Relaxed structures: Fm-3m VN(100) on Cmcm Hf3AlN(021)

8 cells of VN(100) on 2 of Hf3AlN(021), with [01-3] along [100]; the film is strained by +3.0% and −0.2% in the plane and −0.5% along its normal. The learned potential PET-MAD placed the film on the substrate, for up to three pairs of terminations. DFT then relaxed up to 6 Å on each side of the interface, with the rest of the substrate held and the rest of the film rigid, and the same atoms of each slab alone.

The interface (12 Al, 36 Hf, 60 N and 48 V atoms), relaxed in r2SCAN+rVV10:
156
Lattice="-6.5896 0 0 1.6474 -10.4932 0 0 0 38.4" pbc="T T F"
N -3.293 -2.688 6.551
N 0.001 -2.688 6.551
Hf -3.294 -4.637 7.061
Hf 0 -4.637 7.061
Al -3.292 -9.539 7.339
Al 0.003 -9.539 7.339
Hf -4.941 -1.988 7.509
Hf -1.646 -1.988 7.509
Hf -4.942 -7.233 7.695
Hf -1.647 -7.233 7.695
N -3.296 -6.163 8.738
N -0.001 -6.163 8.738
Hf -4.943 -10.29 9.607
Hf -1.648 -10.29 9.607
Hf -4.944 -5.02 9.7
Hf -1.649 -5.02 9.7
Al -3.294 -2.699 9.862
Al 0.001 -2.699 9.862
Hf -3.293 -7.724 10.302
Hf 0.002 -7.724 10.302
N -3.295 -9.85 11.039
N 0 -9.85 11.039
Hf -4.942 -1.462 11.828
Hf -1.647 -1.462 11.828
Al -4.942 -6.462 12.213
Al -1.647 -6.462 12.213
Hf -3.295 -4.155 12.409
Hf 0 -4.155 12.409
Hf -4.942 -9.358 12.477
Hf -1.647 -9.358 12.477
N -4.942 -3.056 13.434
N -1.647 -3.056 13.434
Hf -3.295 -7.247 14.392
Hf 0 -7.247 14.392
Hf -3.295 -1.957 14.459
Hf 0 -1.957 14.459
Al -3.308 -10.14 14.636
Al 0 -10.138 14.635
Hf -1.623 -4.645 15.043
Hf -4.944 -4.637 15.056
N -4.955 -6.759 15.821
N -1.638 -6.772 15.815
Hf -4.957 -8.896 16.587
Hf -1.682 -8.917 16.566
Al -3.239 -3.417 17.037
Al 0.03 -3.446 17.081
Hf -4.919 -1.092 17.101
Hf -1.649 -1.072 17.105
Hf -3.272 -6.27 17.217
Hf -0.031 -6.36 17.294
N -1.678 -10.455 18.147
N -0.031 -0.022 18.14
Al -4.863 -7.156 19.22
Hf -0.096 -9.296 19.253
Hf -4.764 -4.319 19.302
Hf -3.43 -9.572 19.383
Hf -1.497 -4.331 19.363
Hf 0.015 -1.725 19.639
Al -2.162 -7.119 19.728
Hf -3.205 -1.542 19.724
N -3.191 -3.565 20.453
N -5.053 -5.633 21.329
N 0.109 -8.614 21.463
N -1.181 -4.732 21.532
N -3.828 -9.641 21.571
V -0.216 -6.597 21.642
V -4.585 -7.768 21.712
N -2.47 -7.109 21.674
V -3.164 -5.131 21.715
N -2.884 -0.864 21.75
V -1.772 -9.283 21.758
V 0.507 -3.885 21.777
V -1.887 -2.806 21.849
N -0.056 -1.87 21.751
V -1.064 -0.035 21.789
V -4.843 -0.949 21.921
V -5.182 -5.8 23.445
V 0.173 -8.467 23.524
V -3.834 -9.758 23.644
N -0.499 -6.505 23.64
V -1.29 -4.524 23.603
N -1.844 -9.072 23.733
N -4.476 -7.784 23.687
V -2.425 -7.143 23.703
N -3.242 -5.2 23.685
N -5.895 -3.85 23.711
V -2.858 -0.476 23.714
N 0.791 -10.402 23.765
N -2.046 -2.554 23.776
V -0.061 -1.768 23.783
N -4.705 -1.297 23.822
V -3.93 -3.334 23.908
N -3.739 -9.643 25.71
N 0.176 -8.525 25.681
N -2.565 -7.083 25.74
N -5.177 -5.853 25.666
N -1.217 -4.604 25.693
V -1.712 -8.964 25.798
V -4.656 -7.718 25.791
V -0.566 -6.63 25.801
V -3.173 -5.014 25.775
V -5.868 -4.036 25.773
N -4.044 -3.133 25.818
V -2.071 -2.752 25.783
N -0.118 -2.031 25.771
V -4.92 -1.085 25.808
N -2.766 -0.572 25.783
V -0.603 -0.067 25.802
N 0.846 -10.402 27.761
V -3.787 -9.746 27.761
N -1.831 -9.09 27.761
V 0.126 -8.434 27.761
N -4.508 -7.778 27.761
V -2.551 -7.123 27.761
N -0.595 -6.467 27.761
V -5.228 -5.811 27.761
N -3.272 -5.155 27.761
V -1.316 -4.499 27.761
N -5.949 -3.844 27.761
V -3.993 -3.188 27.761
N -2.037 -2.532 27.761
V -0.08 -1.876 27.761
N -4.713 -1.22 27.761
V -2.757 -0.564 27.761
N -3.778 -9.743 29.785
N 0.134 -8.431 29.785
N -2.543 -7.12 29.785
N -5.22 -5.808 29.785
N -1.307 -4.497 29.785
N -3.984 -3.185 29.785
N -0.072 -1.873 29.785
N -2.749 -0.561 29.785
V 0.853 -10.398 29.874
V -1.824 -9.086 29.874
V -4.501 -7.775 29.874
V -0.588 -6.463 29.874
V -3.265 -5.151 29.874
V -5.942 -3.84 29.874
V -2.03 -2.528 29.874
V -4.707 -1.217 29.874
V -3.787 -9.745 31.675
V 0.125 -8.434 31.675
V -2.552 -7.122 31.675
V -5.229 -5.81 31.675
V -1.316 -4.498 31.675
V -3.993 -3.187 31.675
V -0.081 -1.875 31.675
V -2.758 -0.564 31.675
N 0.851 -10.4 31.906
N -1.826 -9.088 31.906
N -4.503 -7.776 31.906
N -0.59 -6.465 31.906
N -3.267 -5.153 31.906
N -5.944 -3.841 31.906
N -2.032 -2.53 31.906
N -4.709 -1.218 31.906

The strained slab of Fm-3m VN(100) alone (48 N and 48 V atoms), relaxed in r2SCAN+rVV10:
96
Lattice="-6.5896 0 0 1.6474 -10.4932 0 0 0 24" pbc="T T F"
N -3.778 -9.578 6.829
N 0.12 -8.23 6.802
N -1.306 -4.332 6.829
N -3.998 -2.985 6.802
N -2.599 -6.97 6.858
N -5.245 -5.642 6.904
N -0.128 -1.723 6.86
N -2.775 -0.395 6.905
V 0.817 -10.171 7.1
V -1.689 -8.927 7.085
V -4.566 -7.791 7.082
V -0.745 -6.187 7.089
V -3.301 -4.925 7.099
V -5.805 -3.686 7.086
V -2.094 -2.545 7.082
V -4.865 -0.939 7.089
V -3.838 -9.752 8.924
V 0.087 -8.443 8.876
N -4.527 -7.7 8.939
V -2.443 -6.988 8.872
V -5.23 -5.545 8.947
V -1.367 -4.501 8.924
V -4.029 -3.201 8.877
N -2.055 -2.454 8.939
V 0.024 -1.736 8.874
V -2.762 -0.297 8.946
N 0.836 -10.369 9.014
N -1.911 -8.947 9.017
N -0.519 -6.399 8.99
N -3.279 -5.127 9.013
N 0.561 -3.698 9.016
N -4.637 -1.156 8.989
N -3.798 -9.631 11.006
N 0.108 -8.29 10.967
N -2.642 -6.928 10.97
N -5.285 -5.667 11.012
N -1.326 -4.382 11.006
N -4.007 -3.047 10.967
N -0.171 -1.681 10.972
N -2.815 -0.42 11.012
V 0.762 -10.164 11.079
V -1.889 -8.782 11.114
V -4.527 -7.578 11.08
V -0.702 -6.414 11.065
V -3.354 -4.922 11.078
V -6.004 -3.536 11.112
V -2.055 -2.327 11.082
V -4.819 -1.175 11.064
N 0.888 -10.402 13.03
V -3.745 -9.746 13.03
N -1.789 -9.09 13.03
V 0.167 -8.435 13.03
N -4.466 -7.779 13.03
V -2.51 -7.123 13.03
N -0.553 -6.467 13.03
V -5.187 -5.811 13.03
N -3.23 -5.155 13.03
V -1.274 -4.5 13.03
N -5.907 -3.844 13.03
V -3.951 -3.188 13.03
N -1.995 -2.532 13.03
V -0.038 -1.876 13.03
N -4.672 -1.22 13.03
V -2.715 -0.565 13.03
V 0.895 -10.398 15.143
N -3.737 -9.743 15.054
V -1.782 -9.087 15.143
N 0.176 -8.432 15.054
V -4.459 -7.775 15.143
N -2.501 -7.12 15.054
V -0.546 -6.463 15.143
N -5.178 -5.808 15.054
V -3.224 -5.152 15.143
N -1.265 -4.497 15.054
V -5.901 -3.84 15.143
N -3.942 -3.185 15.054
V -1.988 -2.529 15.143
N -0.03 -1.873 15.054
V -4.665 -1.217 15.143
N -2.707 -0.562 15.054
V -3.745 -9.745 16.944
V 0.167 -8.434 16.944
V -2.51 -7.122 16.944
V -5.187 -5.811 16.944
V -1.274 -4.499 16.944
V -3.951 -3.187 16.944
V -0.039 -1.875 16.944
V -2.716 -0.564 16.944
N 0.893 -10.4 17.175
N -1.784 -9.088 17.175
N -4.461 -7.777 17.175
N -0.548 -6.465 17.175
N -3.225 -5.153 17.175
N -5.902 -3.842 17.175
N -1.99 -2.53 17.175
N -4.667 -1.218 17.175

The interface (12 Al, 36 Hf, 60 N and 48 V atoms), relaxed in r2SCAN+rVV10:
156
Lattice="-6.5896 0 0 1.6474 -10.4932 0 0 0 38.4" pbc="T T F"
Hf -4.946 -2.779 6.836
Hf -1.651 -2.779 6.836
Hf -3.296 -8.073 6.937
Hf -0.001 -8.073 6.937
Al -4.939 -5.685 6.947
Al -1.644 -5.685 6.947
Hf -3.297 -0.253 7.497
Hf -0.002 -0.253 7.497
N -3.297 -2.4 8.255
N -0.003 -2.4 8.255
Hf -3.294 -4.491 9.04
Hf 0.001 -4.491 9.04
Al -3.291 -9.478 9.448
Al 0.004 -9.478 9.448
Hf -4.942 -7.186 9.519
Hf -1.647 -7.186 9.519
Hf -4.945 -1.898 9.663
Hf -1.651 -1.898 9.663
N -3.295 -6.107 10.614
N 0 -6.107 10.614
Hf -4.942 -10.315 11.574
Hf -1.647 -10.315 11.574
Hf -4.942 -5.013 11.631
Hf -1.647 -5.013 11.631
Al -3.295 -2.705 11.828
Al 0 -2.705 11.828
Hf -3.295 -7.705 12.213
Hf 0 -7.705 12.213
N -3.295 -9.83 12.99
N 0 -9.83 12.99
Hf -4.942 -1.462 13.767
Hf -1.647 -1.462 13.767
Al -4.942 -6.462 14.152
Al -1.647 -6.462 14.152
Hf -3.295 -4.155 14.349
Hf 0 -4.155 14.349
Hf -4.942 -9.358 14.416
Hf -1.647 -9.358 14.416
N -4.933 -3.041 15.344
N -1.64 -3.039 15.348
Hf 0.005 -1.949 16.319
Hf -3.361 -7.292 16.403
Hf -0.015 -7.245 16.399
Hf -3.268 -1.901 16.375
Al -3.332 -10.107 16.736
Al 0.095 -10.045 16.7
Hf -1.733 -4.644 16.927
Hf -4.903 -4.548 17.012
N -1.706 -6.723 17.685
N -5.012 -6.646 17.798
N -3.38 -0.338 17.912
Hf -1.656 -8.786 18.657
Al -0.164 -3.353 18.715
Hf -5.058 -8.648 19.039
Hf -4.746 -1.571 19.092
Hf -3.357 -6.268 19.235
Hf -0.161 -6.105 19.201
Hf -1.465 -0.927 19.177
N -6.061 -0.087 19.398
Al -2.628 -3.554 19.539
N -1.619 -7.321 20.317
N -2.261 -9.902 21.224
N 0.119 -4.969 21.182
N -5.052 -2.118 21.218
V -0.455 -8.864 21.34
N -5.007 -8.682 21.303
N -1.312 -0.927 21.336
N -3.677 -6 21.354
V -4.68 -4.137 21.389
N -2.422 -3.617 21.447
V -0.402 -2.892 21.407
V -5.989 -0.207 21.377
V -3.012 -8.099 21.47
V -1.704 -5.672 21.546
V -3.297 -1.17 21.524
V -5.477 -6.729 21.581
V -5.251 -2.093 23.219
N -0.337 -9.384 23.345
V 0.186 -4.693 23.279
V -1.122 -0.951 23.34
V -2.196 -9.866 23.366
V -5.143 -8.668 23.36
N -3.055 -8.008 23.418
V -1.065 -7.413 23.386
V -3.702 -5.94 23.372
N -4.489 -4.038 23.386
V -2.536 -3.598 23.375
N -0.576 -2.837 23.412
N -3.232 -1.486 23.412
N -5.854 -0.115 23.405
N 0.906 -6.675 23.495
N -1.718 -5.452 23.472
N -2.279 -9.966 25.413
N -4.901 -8.765 25.413
N -1.131 -7.317 25.415
N -3.818 -6.112 25.422
N -2.448 -3.352 25.426
N -5.14 -2.216 25.365
N -1.291 -0.776 25.406
V -5.863 -0.3 25.446
V -0.286 -9.206 25.484
V -3.009 -7.888 25.484
V 0.789 -6.959 25.47
V -1.916 -5.307 25.502
N 0.164 -4.736 25.451
V -4.272 -4.223 25.477
V -0.424 -2.653 25.498
V -3.385 -1.414 25.456
V -2.29 -10.004 27.445
N -0.333 -9.348 27.445
V -4.967 -8.692 27.445
N -3.01 -8.036 27.445
V -1.054 -7.381 27.445
N 0.902 -6.725 27.445
V -3.731 -6.069 27.445
N -1.775 -5.413 27.445
V 0.182 -4.757 27.445
N -4.452 -4.101 27.445
V -2.496 -3.446 27.445
N -0.539 -2.79 27.445
V -5.173 -2.134 27.445
N -3.216 -1.478 27.445
V -1.26 -0.822 27.445
N -5.893 -0.166 27.445
N -2.281 -10.001 29.47
N -4.958 -8.689 29.47
N -1.045 -7.378 29.47
N -3.723 -6.066 29.47
N 0.19 -4.754 29.47
N -2.487 -3.443 29.47
N -5.164 -2.131 29.47
N -1.251 -0.819 29.47
V -0.326 -9.344 29.559
V -3.003 -8.033 29.559
V 0.909 -6.721 29.559
V -1.768 -5.409 29.559
V -4.445 -4.098 29.559
V -0.532 -2.786 29.559
V -3.209 -1.475 29.559
V -5.886 -0.163 29.559
V -2.29 -10.003 31.36
V -4.967 -8.691 31.36
V -1.054 -7.38 31.36
V -3.732 -6.068 31.36
V 0.181 -4.756 31.36
V -2.496 -3.445 31.36
V -5.173 -2.133 31.36
V -1.26 -0.821 31.36
N -0.328 -9.346 31.591
N -3.005 -8.034 31.591
N 0.907 -6.723 31.591
N -1.77 -5.411 31.591
N -4.447 -4.099 31.591
N -0.534 -2.788 31.591
N -3.211 -1.476 31.591
N -5.888 -0.164 31.591

The interface (12 Al, 36 Hf, 60 N and 48 V atoms), relaxed in r2SCAN+rVV10:
156
Lattice="-6.5896 0 0 1.6474 -10.4932 0 0 0 38.4" pbc="T T F"
Hf -4.944 -7.532 6.769
Hf -1.649 -7.532 6.769
Al -3.295 -2.01 6.936
Al 0 -2.01 6.936
Hf -3.297 -10.159 7.237
Hf -0.002 -10.159 7.237
Hf -3.295 -4.983 7.318
Hf 0 -4.983 7.318
N -4.944 -9.116 8.332
N -1.65 -9.116 8.332
Hf -4.941 -2.869 9.184
Hf -1.647 -2.869 9.184
Hf -3.297 -8.073 9.371
Hf -0.003 -8.073 9.371
Al -4.94 -5.766 9.466
Al -1.645 -5.766 9.466
Hf -3.294 -0.271 9.851
Hf 0.001 -0.271 9.851
N -3.294 -2.394 10.631
N 0.001 -2.394 10.631
Hf -3.293 -4.522 11.409
Hf 0.002 -4.522 11.409
Al -3.295 -9.518 11.811
Al 0 -9.518 11.811
Hf -4.942 -7.21 12.008
Hf -1.647 -7.21 12.008
Hf -4.942 -1.921 12.075
Hf -1.647 -1.921 12.075
N -3.295 -6.112 13.033
N 0 -6.112 13.033
Hf -4.942 -10.303 13.99
Hf -1.647 -10.303 13.99
Hf -4.942 -5.013 14.057
Hf -1.647 -5.013 14.057
Al -3.295 -2.705 14.254
Al 0 -2.705 14.254
Hf -3.295 -7.705 14.639
Hf 0 -7.705 14.639
N -3.294 -9.807 15.435
N 0.016 -9.805 15.444
Hf -4.978 -1.474 16.177
Hf -1.678 -1.474 16.192
Al -4.976 -6.459 16.454
Al -1.569 -6.493 16.602
Hf -3.33 -4.136 16.79
Hf 0.011 -4.111 16.79
Hf -1.652 -9.463 16.861
Hf -4.913 -9.39 16.888
N -1.738 -2.991 17.787
N -4.988 -2.887 17.797
Hf -3.453 -1.602 18.948
Hf 0.867 -6.997 19.042
Al -0.027 -9.835 19.115
Hf -0.283 -1.992 19.07
Hf -2.722 -7.633 19.215
N -3.665 -5.797 19.196
Hf -1.723 -4.723 19.316
Al -3.962 -10.1 19.549
Hf -4.872 -4.158 19.528
N -1.008 -6.671 19.553
N -0.082 -8.934 21.136
N -5.602 -6.189 21.243
N -3.276 -1.125 21.186
N -0.518 -2.134 21.304
N -2.774 -7.694 21.397
N -4.119 -10.148 21.482
V -2.003 -9.648 21.511
V -0.796 -7.119 21.487
V -3.666 -5.867 21.517
N -1.754 -4.87 21.475
N -4.447 -3.739 21.532
V -2.38 -2.888 21.5
V -5.17 -1.78 21.489
V -1.431 -0.379 21.503
V -4.781 -8.125 21.554
V 0.05 -4.012 21.645
V -0.295 -8.911 23.264
V -5.546 -6.34 23.294
V -3.121 -1.079 23.291
V -4.09 -10.109 23.442
V -2.939 -7.666 23.417
V -0.464 -2.353 23.373
N -2.158 -9.595 23.48
N -4.934 -8.243 23.501
N -0.961 -6.934 23.457
N -3.634 -5.647 23.484
V -1.718 -4.818 23.502
V -4.472 -3.576 23.468
N -2.469 -2.968 23.505
N -5.12 -1.637 23.481
N -1.159 -0.364 23.456
N 0.256 -4.368 23.562
N -0.245 -8.916 25.446
N 0.958 -6.231 25.45
N -3.106 -1.123 25.433
N -4.205 -10.166 25.506
N -2.856 -7.668 25.475
V -0.784 -7.033 25.549
N -1.754 -5.11 25.506
V 0.038 -4.174 25.548
N -4.39 -3.656 25.538
N -0.428 -2.234 25.457
V -2.211 -9.724 25.579
V -4.825 -8.126 25.557
V -3.737 -5.841 25.555
V -2.231 -3.153 25.564
V -4.999 -1.554 25.551
V -1.354 -0.328 25.552
V -4.19 -10.206 27.515
N -2.233 -9.55 27.515
V -0.277 -8.894 27.515
N -4.91 -8.238 27.515
V -2.954 -7.582 27.515
N -0.998 -6.927 27.515
V 0.959 -6.271 27.515
N -3.675 -5.615 27.515
V -1.718 -4.959 27.515
N 0.238 -4.303 27.515
V -4.395 -3.648 27.515
N -2.439 -2.992 27.515
V -0.483 -2.336 27.515
N -5.116 -1.68 27.515
V -3.16 -1.024 27.515
N -1.204 -0.368 27.515
N -4.181 -10.203 29.539
N -0.268 -8.891 29.539
N -2.945 -7.58 29.539
N 0.967 -6.268 29.539
N -1.71 -4.956 29.539
N -4.387 -3.645 29.539
N -0.474 -2.333 29.539
N -3.151 -1.021 29.539
V -2.226 -9.546 29.628
V -4.903 -8.235 29.628
V -0.991 -6.923 29.628
V -3.668 -5.611 29.628
V 0.245 -4.3 29.628
V -2.432 -2.988 29.628
V -5.109 -1.676 29.628
V -1.197 -0.365 29.628
V -4.19 -10.205 31.429
V -0.277 -8.893 31.429
V -2.954 -7.582 31.429
V 0.958 -6.27 31.429
V -1.719 -4.958 31.429
V -4.396 -3.647 31.429
V -0.483 -2.335 31.429
V -3.16 -1.023 31.429
N -2.228 -9.548 31.66
N -4.905 -8.236 31.66
N -0.993 -6.925 31.66
N -3.67 -5.613 31.66
N 0.243 -4.301 31.66
N -2.434 -2.99 31.66
N -5.111 -1.678 31.66
N -1.199 -0.366 31.66
